Relaxed structures: amorphous Sn57Zr24In11Ga8 oxide

A learned potential made each cell by melting and quenching, and DFT then relaxed it at 0 K.

A cell of the glass, with its volume free (Ga2In4O65Sn20Zr8), relaxed in r2SCAN+rVV10:
99
Lattice="10.7796 0 0 0 10.7796 0 0 0 10.7796" pbc="T T T"
O 5.081 4.404 0.213
O 5.934 1.501 0.293
O 8.913 8.337 0.358
In 3.513 6 0.462
Sn 4.144 0.714 0.615
Sn 1.707 2.931 0.567
O 6.616 6.388 0.639
Ga 5.822 8.108 0.688
Sn 8.544 6.364 0.911
O 10.522 6.553 1.028
Sn 6.658 3.327 1.081
O 8.554 4.331 1.157
Zr 0.002 8.709 1.196
O 1.88 7.513 1.315
O 8.364 1.962 1.435
Sn 7.812 0.051 1.579
O 0.549 1.543 1.612
O 0.405 4.075 1.686
O 4.514 7.387 1.806
O 3.257 2.292 1.854
O 6.501 9.317 1.954
O 2.801 5.065 2.309
O 3.924 10.563 2.433
Sn 9.839 2.797 2.497
Sn 3.128 8.589 2.492
O 9.246 9.784 2.528
Zr 0.884 5.927 2.563
O 1.382 9.734 2.659
O 5.831 3.451 2.912
O 8.175 6.571 2.984
O 6.641 0.89 3.13
In 1.797 1.114 3.262
O 10.576 7.73 3.356
Sn 3.968 3.905 3.475
Sn 5.583 10.045 3.673
O 8.419 3.373 3.832
O 2.084 7.245 3.879
O 10.565 4.908 4.12
Sn 8.724 8.281 4.069
O 10.695 1.987 4.204
O 2.35 3.002 4.286
Ga 8.521 5.233 4.335
O 4.029 8.85 4.352
O 4.384 5.582 4.636
Sn 0.888 9.006 4.572
O 7.012 9.051 4.734
Zr 6.792 2.39 4.806
O 1.955 10.712 4.995
O 4.803 3.062 5.246
Sn 0.747 3.58 5.317
O 9.915 9.536 5.299
O 5.232 0.277 5.422
O 7.072 4.527 5.4
O 7.941 0.849 5.484
O 8.898 6.711 5.463
Sn 2.934 6.703 5.566
O 1.631 5.25 6.21
In 9.846 0.677 6.337
O 1.88 8.373 6.264
Zr 3.49 10.061 6.279
Sn 5.614 5.455 6.37
Sn 6.841 10.113 6.589
O 0.36 2.315 6.788
O 5.126 8.886 6.856
O 6.351 2.15 7.112
O 4.079 6.532 7.096
O 3.247 1.081 7.233
Sn 4.406 2.664 7.183
O 7.787 8.557 7.446
In 8.917 6.622 7.541
O 0.635 10.637 7.72
O 6.873 6.106 7.757
O 8.457 0.12 7.893
O 2.537 3.356 7.867
O 5.076 4.33 8.022
O 10.447 4.998 8.16
O 8.855 2.578 8.253
O 3.051 9.517 8.3
Zr 1.512 1.544 8.397
Sn 1.682 5.129 8.36
O 10.108 8.105 8.389
O 5.871 10.749 8.423
Sn 1.192 8.756 8.528
Zr 7.224 1.499 8.933
O 1.953 6.963 8.936
Sn 4.899 8.871 8.877
Zr 8.519 9.213 9.238
Zr 9.391 3.861 9.55
Sn 6.191 5.431 9.552
O 8.472 5.793 9.649
O 4.697 6.947 9.742
O 0.387 2.712 9.773
O 6.667 8.555 9.838
O 7.225 3.459 9.865
O 2.724 1.456 10.172
O 2.196 4.643 10.325
O 0.654 9.518 10.335
O 8.167 0.136 10.383
O 4.371 9.585 10.77

A cell of the glass, with its volume free (Ga3In3O65Sn19Zr9), relaxed in r2SCAN+rVV10:
99
Lattice="10.6273 0 0 0 10.6273 0 0 0 10.6273" pbc="T T T"
O 0.779 5.869 0.088
O 8.005 0.32 0.242
Zr 9.539 1.785 0.639
In 3.06 2.154 0.572
O 2.025 3.927 0.568
O 7.502 3.002 0.83
O 7.672 5.668 0.769
In 9.792 6.874 0.757
O 4.262 5.484 0.852
Sn 2.431 6.723 0.887
Sn 5.804 6.908 0.877
Sn 4.096 9.793 0.944
O 5.261 0.806 1.288
O 0.779 1.941 1.398
O 1.014 8.142 1.363
O 3.977 7.906 1.515
O 6.275 8.739 1.599
Sn 8.059 9.501 1.813
Sn 0.775 3.849 2.213
O 2.622 10.316 2.34
O 9.81 10.453 2.255
Sn 7.897 4.291 2.412
O 9.875 5.225 2.371
O 3.746 2.683 2.498
O 9.024 7.799 2.458
O 9.276 2.696 2.621
Sn 4.302 4.589 2.682
O 2.259 5.344 2.683
O 5.992 5.995 2.723
Ga 5.828 1.486 2.937
Zr 0.904 9.199 3.039
O 7.459 0.521 3.098
O 6.166 3.373 3.349
In 2.639 1.23 3.804
O 0.95 7.208 3.793
Sn 9.25 1.124 3.934
O 1.48 3.105 3.955
O 7.928 5.122 4.247
Zr 9.541 6.764 4.183
O 0.535 0.557 4.279
O 4.73 0.865 4.252
O 4.499 8.337 4.418
O 4.139 5.515 4.466
Sn 5.814 6.948 4.521
O 7.44 8.125 4.481
Sn 2.038 5.763 4.831
O 10.025 8.802 4.786
O 2.121 9.593 4.848
O 0.018 5.237 5.213
O 9.696 2.534 5.36
Sn 6.672 4.059 5.56
O 8.841 0.159 5.749
O 6.941 2.014 5.801
O 2.751 1.618 5.968
Sn 1.032 2.871 5.981
Sn 3.527 8.851 6.026
Zr 0.491 9.999 6.079
Zr 4.876 1.407 6.221
O 8.931 6.906 6.171
O 2.132 7.278 6.213
Sn 8.273 8.856 6.16
O 2.239 4.415 6.321
O 6.231 5.962 6.251
O 4.918 3.53 6.456
O 8.136 4.022 6.907
O 4.885 10.085 6.876
Zr 8.638 1.934 7.106
Sn 9.715 5.349 7.079
O 0.312 1.131 7.197
O 4.27 7.669 7.531
O 2.033 9.679 7.544
O 7.037 8.295 7.629
O 9.837 9.09 7.568
O 10.493 3.527 7.707
O 7.664 0.237 8.132
Ga 6.75 6.431 8.088
O 5.186 1.696 8.225
O 0.622 6.016 8.205
Sn 2.462 6.897 8.163
Ga 5.412 8.895 8.416
Zr 4.428 3.681 8.493
O 8.52 5.879 8.743
Sn 1.628 0.595 8.77
O 6.128 4.733 8.83
O 2.286 2.509 8.91
O 3.013 5.102 8.893
O 7.938 2.424 9.067
Sn 8.949 9.83 9.212
Zr 1.063 4.265 9.365
O 5.886 7.305 9.576
O 10.468 0.472 9.783
Sn 7.892 4.273 9.825
O 2.701 7.828 9.846
Zr 6.233 1.3 9.94
O 5.321 10.022 9.851
O 4.879 2.863 10.331
O 2.816 0.263 10.355
O 9.895 3.653 10.416
O 8.751 8.478 10.592

A cell of the glass, with its volume free (Ga3In5O68Sn20Zr8), relaxed in r2SCAN+rVV10:
104
Lattice="10.973 0 0 0 10.973 0 0 0 10.973" pbc="T T T"
Sn 2.751 4.596 0.132
Ga 0.256 6.578 0.155
O 0.228 8.427 0.192
O 5.228 10.388 0.185
Sn 6.898 0.425 0.551
In 6.401 3.741 0.819
O 8.299 9.77 0.827
O 4.47 4.459 0.936
O 8.039 2.001 1.078
Zr 6.814 7.027 1.079
Sn 4.093 8.96 1.051
O 10.919 1.98 1.27
O 2.056 6.348 1.279
Sn 10.556 4.003 1.51
O 10.013 5.987 1.49
Sn 10.277 9.952 1.638
O 3.505 1.387 1.684
O 1.641 3.826 1.953
O 6.667 5.445 2.333
O 5.734 8.425 2.295
Sn 1.644 1.684 2.397
O 1.033 10.721 2.396
O 6.473 0.31 2.61
O 8.196 7.778 2.574
O 6.247 2.944 2.946
O 3.281 9.177 2.862
O 9.052 0.015 2.959
O 9.266 3.579 2.956
O 10.84 8.566 3.034
Zr 8.187 1.967 3.226
Zr 2.34 5.56 3.188
O 4.243 6.298 3.25
Sn 9.817 6.846 3.307
Zr 7.431 9.544 3.356
In 4.881 1.378 3.473
O 3.616 3.925 3.589
O 0.376 5.658 3.804
Zr 5.574 4.733 3.916
O 2.961 0.968 4.114
O 0.9 2.515 4.072
Zr 1.452 9.594 4.12
Zr 4.398 8.014 4.264
O 2.287 7.478 4.503
O 5.768 9.495 4.633
O 9.098 6.216 5.024
O 5.942 6.688 4.962
O 0.169 10.884 5.013
O 7.578 1.611 5.084
Sn 2.723 2.793 5.101
O 8.312 9.405 5.164
O 4.774 2.786 5.396
Ga 0 1.676 5.585
O 7.06 4.328 5.566
O 2.092 4.642 5.593
O 9.992 3.301 5.709
In 10.819 5.16 5.825
O 0.217 8.607 5.784
O 2.943 9.466 5.847
Sn 7.4 6.203 6.209
O 4.915 0.334 6.438
O 1.661 1.799 6.51
In 6.5 9.904 6.521
Sn 9.798 9.963 6.467
Sn 8.273 2.808 6.604
Sn 1.883 7.835 6.584
O 9.635 1.014 6.777
O 3.629 6.724 6.901
O 0.866 6.305 7.249
Sn 5.119 2.144 7.305
O 8.517 7.227 7.45
Sn 2.586 5.099 7.553
O 8.099 9.905 7.707
Sn 3.567 10.261 7.657
O 3.506 3.258 7.765
O 5.129 8.999 7.925
O 6.902 2.408 7.971
O 8.942 4.395 7.976
O 6.302 5.938 8.037
O 0.99 4.015 8.108
O 1.819 0.138 8.511
Sn 1.687 2.163 8.49
O 2.367 8.63 8.465
O 10.423 9.393 8.526
O 4.289 0.861 8.785
In 4.734 7.108 8.812
O 10.731 2.139 9.064
Sn 8.121 6.067 9.078
Ga 10.464 4.339 9.22
O 3.225 5.649 9.393
O 10.075 6.196 9.624
Sn 8.672 9.475 9.571
Sn 1.08 9.649 9.749
O 8.076 0.438 9.854
O 7.755 7.815 10.179
O 2.533 2.521 10.32
Zr 9.635 1.666 10.588
Sn 3.901 1.035 10.744
O 0.787 4.748 10.702
O 7.135 5.408 10.742
O 9.444 3.71 10.762
O 10.665 10.821 10.798
O 5.691 1.965 10.92
O 4.957 7.513 10.935
O 2.749 10.09 10.901

A cell of the glass, with its volume free (Ga3In3O65Sn20Zr8), relaxed in r2SCAN+rVV10:
99
Lattice="10.7411 0 0 0 10.7411 0 0 0 10.7411" pbc="T T T"
O 1.587 1.222 0.284
O 6.774 3.738 0.331
O 1.063 6.085 0.426
O 9.08 2.061 0.541
O 6.519 6.556 0.461
O 10.194 10.292 0.879
O 2.771 8.441 0.975
O 3.818 3.147 1.102
Zr 2.331 4.532 1.064
O 3.947 0.568 1.248
Zr 5.587 9.935 1.25
O 9.173 5.759 1.315
O 0.486 3.648 1.448
O 6.636 1.209 1.56
O 7.583 9.571 1.562
Zr 7.057 5.112 1.695
In 1.594 10.305 1.651
Zr 9.296 8.302 1.869
Zr 8.681 0.625 2.072
O 3.437 5.812 2.109
O 0.487 8.141 2.217
Sn 4.917 2.047 2.398
O 5.041 8.658 2.538
Sn 2.31 7.406 2.744
O 5.817 3.716 2.942
Sn 10.203 4.664 2.852
O 6.052 6.191 3.195
O 9.555 9.935 3.219
O 2.551 9.293 3.426
O 0.958 0.624 3.479
O 9.049 1.929 3.499
O 8.313 4.543 3.465
O 1.002 5.866 3.518
O 8.239 7.702 3.529
O 4.952 0.852 3.882
Sn 4.582 5.095 3.946
Zr 6.167 8.084 4.021
O 3.046 3.889 4.169
O 0.322 3.609 4.352
O 3.478 6.853 4.406
O 7.099 9.904 4.562
Sn 10.574 1.75 4.794
Ga 7.378 3.732 4.895
Sn 1.458 9.946 4.9
Sn 8.926 9.204 4.961
O 4.721 9.201 5.242
Sn 1.676 4.849 5.294
O 0.102 8.476 5.279
O 5.685 4.378 5.491
Zr 5.63 0.272 5.671
O 9.609 0.23 5.788
O 7.185 2.092 5.799
O 1.508 0.938 5.931
O 5.803 7.039 5.875
O 8.563 7.662 6.221
O 0.058 5.591 6.34
Sn 3.896 7.646 6.269
O 4.526 1.868 6.429
O 8.021 4.705 6.471
O 2.292 8.973 6.524
O 9.896 2.726 6.582
O 2.916 5.913 6.668
Ga 2.766 1.961 6.824
O 1.891 3.556 6.907
Sn 10.434 7.442 7.109
Sn 7.238 6.465 7.172
O 7.212 10.633 7.164
Sn 8.633 1.321 7.253
In 5.8 3.369 7.376
Ga 9.668 4.414 7.373
O 4.724 10.147 7.602
O 10.025 9.212 7.852
Sn 2.864 9.838 8.232
O 5.833 5.473 8.279
O 9.044 6.193 8.307
In 2.827 4.741 8.404
O 2.602 1.034 8.48
O 7.517 2.569 8.458
O 3.628 7.872 8.495
O 6.68 7.947 8.479
O 0.858 6.686 8.707
O 4.256 3.237 8.815
Sn 6.319 9.93 8.815
O 10.155 1.095 8.869
O 10.095 4.107 9.299
O 1.462 9.377 9.584
Sn 5.349 6.903 9.684
Sn 9.953 9.906 9.66
O 7.942 10.656 9.802
O 5.491 0.945 9.85
O 1.952 3.497 9.955
O 3.507 5.901 10.118
Sn 10.019 6.03 10.113
Sn 2.13 7.493 10.093
Zr 3.505 1.857 10.191
Sn 7.229 1.969 10.348
Sn 0.105 2.453 10.317
O 5.224 8.957 10.285
O 9.579 7.981 10.506

A cell of the glass, with its volume free (Ga2In4O67Sn20Zr9), relaxed in r2SCAN+rVV10:
102
Lattice="10.9353 0 0 0 10.9353 0 0 0 10.9353" pbc="T T T"
O 9.998 1.198 0.19
O 6.228 1.787 0.158
O 7.317 9.585 0.203
O 4.281 10.298 0.489
O 1.444 0.113 0.566
O 3.667 1.826 0.647
Zr 2.782 3.622 0.634
O 5.985 7.26 0.55
O 8.857 6.631 0.693
O 9.928 9.081 0.741
O 4.55 4.516 0.985
O 7.208 4.767 1.443
O 9.886 4.068 1.499
O 3.311 7.118 1.596
Zr 10.648 10.814 1.741
O 8.535 0.147 1.892
In 5.932 3.134 1.856
Zr 3.07 0.21 1.974
O 1.658 4.733 1.966
Sn 8.228 9.133 2.007
Ga 1.526 6.506 2.213
O 2.206 2.304 2.525
Zr 8.744 5.518 2.602
O 10.628 6.572 2.785
Zr 0.328 3.337 2.89
O 1.393 10.491 2.945
O 8.066 7.491 3.089
O 4.472 1.239 3.224
O 10.582 1.455 3.279
O 7.088 2.136 3.332
Sn 3.813 7.708 3.546
O 1.788 7.788 3.517
O 10.063 9.503 3.479
O 3.869 9.706 3.572
O 6.879 9.73 3.636
O 4.792 3.732 3.716
O 7.34 4.945 4.061
O 5.66 7.131 4.07
Sn 6.096 0.55 4.169
O 9.758 4.141 4.17
Sn 3.179 2.606 4.338
O 3.432 5.822 4.402
Sn 10.891 7.851 4.42
O 1.424 3.693 4.619
Sn 0.344 0.087 4.664
Zr 5.467 5.194 4.944
Sn 7.21 8.167 4.898
Zr 7.898 3.138 4.994
O 2.25 0.823 5.091
O 0.606 6.235 5.51
O 9.131 7.836 5.521
O 7.269 1.16 5.705
O 1.025 9.256 5.68
Sn 3.203 10.044 5.656
O 4.95 0.106 5.839
O 3.75 8.071 5.763
O 9.834 0.025 5.955
Zr 10.857 4.17 6.121
O 3.749 3.038 6.235
O 6.484 3.898 6.23
Sn 2.524 6.149 6.164
O 9.281 2.787 6.366
O 6.888 6.701 6.407
O 6.658 9.178 6.708
O 0.748 2.255 6.792
O 4.436 5.689 6.893
O 9.557 5.242 7.151
Sn 6.493 0.228 7.348
Sn 8.739 6.964 7.325
In 5.155 7.679 7.412
Sn 9.845 1.217 7.498
O 1.647 4.693 7.474
O 2.814 9.949 7.605
Sn 2.447 2.785 7.717
O 2.022 7.258 7.74
In 5.404 3.943 8.012
Sn 1.066 9.085 7.991
O 5.61 1.849 8.212
O 10.118 8.206 8.159
O 8.173 0.578 8.517
O 0.078 10.78 8.608
O 10.441 2.518 8.94
O 2.521 1.211 9.017
O 5.562 10.417 9.055
O 3.757 3.318 9.248
Ga 1.452 6.267 9.187
O 8.059 7.177 9.226
O 4.426 7.812 9.379
O 5.708 5.402 9.495
O 8.221 4.096 9.825
O 10.734 5.716 9.834
Zr 4.566 1.2 9.877
O 1.017 8.073 9.92
Sn 0.757 1.175 9.974
Sn 9.947 7.671 10.223
Sn 10.068 3.874 10.406
O 2.6 5.486 10.354
Sn 5.525 9.043 10.536
Sn 7.36 5.731 10.583
In 7.98 0.71 10.753
O 0.979 3.065 10.845
Sn 4.342 6.252 10.881

A cell of the glass, with its volume free (Ga4In4O66Sn19Zr8), relaxed in r2SCAN+rVV10:
101
Lattice="10.8523 0 0 0 10.8523 0 0 0 10.8523" pbc="T T T"
O 3.666 0.643 0.187
O 1.33 1.983 0.187
Sn 7.057 10.773 0.364
O 8.718 1.277 0.553
Sn 2.827 7.222 0.714
In 2.643 3.471 0.845
O 2.548 9.264 0.767
O 1.909 5.443 0.909
O 4.884 4.043 1.089
Ga 4.352 9.83 1.258
O 7.826 3.959 1.421
Sn 8.156 6.338 1.422
O 0.399 10.461 1.359
O 8.297 9.985 1.642
O 4.535 7.944 1.857
Ga 9.714 0.499 1.985
O 5.808 0.006 2.052
O 10.238 2.213 2.72
Sn 5.939 4.055 2.75
O 9.668 5.615 2.737
O 6.61 5.979 2.732
O 2.033 7.607 2.67
O 8.504 7.848 2.735
Sn 1.559 9.569 2.752
O 2.042 3.027 2.938
O 3.451 10.362 2.922
Sn 9.1 3.78 3.201
O 4.273 5.225 3.367
Sn 5.06 7.075 3.546
O 4.684 2.631 3.577
Sn 7.72 9.614 3.553
Sn 4.837 0.673 3.749
O 9.389 10.752 3.772
O 7.343 3.525 4.045
Ga 9.662 7.165 3.975
O 1.097 0.111 4.106
O 0.257 8.419 4.126
Sn 0.751 2.096 4.326
Sn 3.066 3.998 4.389
O 6.317 8.351 4.371
O 6.635 0.206 4.555
Ga 1.756 7.158 4.565
O 1.445 5.323 4.659
O 10.122 3.598 4.974
O 3.596 7.348 4.989
O 8.731 8.81 5.214
O 9.193 6.316 5.545
Zr 10.448 10.071 5.539
O 4.371 0.44 5.689
O 2.21 2.674 5.659
O 10.65 1.227 5.933
O 6.044 6.113 5.911
O 4.283 4.318 5.993
Sn 7.438 7.58 6.138
O 7.079 2.332 6.325
O 0.971 7.234 6.36
O 1.52 9.692 6.365
Zr 0.058 5.304 6.479
Zr 6.269 0.449 6.62
Zr 9.111 2.483 6.635
Sn 4.046 6.352 6.725
O 8.513 0.309 6.771
O 6.53 9.289 6.934
Zr 6.311 4.083 7
In 2.901 0.108 7.115
O 8.313 4.416 7.173
O 2.291 5.381 7.251
O 0.023 3.43 7.439
O 5.025 2.455 7.716
O 10.192 9.169 7.65
Zr 3.087 3.63 7.848
O 4.096 8.025 7.766
Sn 1.209 8.366 8.022
O 7.185 7.236 8.138
O 4.841 5.127 8.212
O 10.36 6.112 8.252
O 4.989 10.743 8.294
O 2.498 1.686 8.439
Sn 9.238 10.651 8.578
O 8.977 1.943 8.722
Zr 5.702 8.689 8.771
O 2.296 9.862 8.907
In 8.428 5.864 9.063
Zr 0.264 2.57 9.302
O 6.916 4.114 9.303
O 1.605 4.078 9.413
O 0.044 0.434 9.459
Sn 4.575 1.524 9.488
O 7.688 9.922 9.486
O 1.442 7.472 9.842
O 3.937 3.42 9.866
O 9.834 3.896 10.242
Sn 5.286 5.1 10.244
In 0.429 5.678 10.179
O 4.214 6.766 10.237
O 6.384 1.643 10.391
Sn 8.076 2.909 10.462
Sn 1.721 0.022 10.574
O 6.876 6.311 10.713
O 5.544 9.479 10.677
O 9.478 6.584 10.817
